Relaxed structures: Si0.625Ge0.375/Si0.5Ge0.5 on Si(001)

Each layer is strained to the substrate's lattice, and an alloy is one quasirandom cell.

A superlattice of the two layers (Ge38Si58), relaxed in r2SCAN:
96
Lattice="7.682 0 0 0 7.682 0 0 0 33.5057" pbc="T T T"
Si 0.003 0.006 0.72
Ge 3.839 0.006 0.693
Si 0.031 3.836 0.711
Ge 3.808 3.837 0.683
Si 1.897 0.01 2.095
Si 5.786 0.018 2.085
Si 1.897 3.832 2.113
Ge 5.786 3.822 2.09
Si 1.907 1.912 3.477
Si 5.775 1.894 3.485
Si 1.908 5.77 3.453
Ge 5.772 5.789 3.503
Si 3.841 1.909 4.812
Si 3.8 5.771 4.831
Si 0 1.91 4.868
Si 0.041 5.769 4.877
Ge 3.833 0.003 6.243
Si 0.027 3.843 6.217
Ge 3.809 3.836 6.21
Si 0.007 7.678 6.246
Si 1.893 0.023 7.627
Si 1.893 3.817 7.627
Ge 5.787 3.875 7.623
Si 5.787 7.652 7.624
Si 1.901 1.915 8.989
Ge 5.779 1.894 9.018
Ge 1.929 5.767 9.012
Si 5.753 5.789 9.042
Ge 3.801 1.911 10.401
Si 3.857 5.775 10.409
Ge 0.041 1.912 10.466
Ge 7.664 5.773 10.471
Ge 3.81 3.867 11.819
Si 0.011 0.004 11.892
Si 0.029 3.84 11.852
Ge 3.832 7.66 11.861
Si 5.782 0.027 13.243
Ge 5.782 3.81 13.227
Si 1.9 3.853 13.248
Si 1.9 7.67 13.273
Si 1.916 1.929 14.607
Si 5.764 1.901 14.645
Si 1.91 5.753 14.637
Ge 5.771 5.781 14.637
Si 0.012 1.938 15.993
Si 3.828 1.938 15.976
Si 0.021 5.742 16.028
Si 3.819 5.741 16
Ge 0.01 0.007 17.407
Ge 3.83 0.004 17.381
Si 0.004 3.832 17.383
Si 3.837 3.835 17.36
Si 5.753 3.817 18.728
Si 1.929 3.855 18.737
Si 5.752 0.023 18.788
Si 1.93 7.666 18.809
Si 5.735 1.937 20.135
Si 1.947 5.742 20.137
Ge 5.737 5.745 20.142
Ge 1.946 1.938 20.161
Si 3.813 5.73 21.546
Si 3.874 1.951 21.551
Ge 7.645 1.952 21.56
Ge 0.033 5.729 21.556
Si 3.843 3.842 22.926
Ge 3.842 7.681 22.923
Si 7.681 3.842 22.986
Ge -0.001 7.681 22.989
Ge 1.941 0.032 24.42
Ge 1.938 3.81 24.358
Ge 5.745 3.873 24.359
Ge 5.742 7.65 24.421
Si 1.954 1.941 25.823
Ge 5.731 1.94 25.822
Ge 1.952 5.743 25.823
Si 5.729 5.741 25.823
Ge 0.032 1.955 27.224
Si 3.815 1.954 27.228
Si 3.87 5.728 27.227
Ge 7.649 5.728 27.223
Si 3.843 3.842 28.619
Ge 3.845 7.681 28.602
Ge 7.679 -0.001 28.654
Si 0 3.842 28.665
Si 5.749 0.03 30.037
Si 5.751 3.812 30.001
Si 1.932 3.873 29.997
Si 1.935 7.649 30.021
Ge 1.947 1.921 31.375
Si 5.739 1.929 31.404
Si 1.946 5.76 31.397
Ge 5.738 5.755 31.396
Si 3.854 1.922 32.784
Ge 7.668 1.922 32.812
Ge 0.03 5.762 32.823
Si 3.816 5.762 32.794
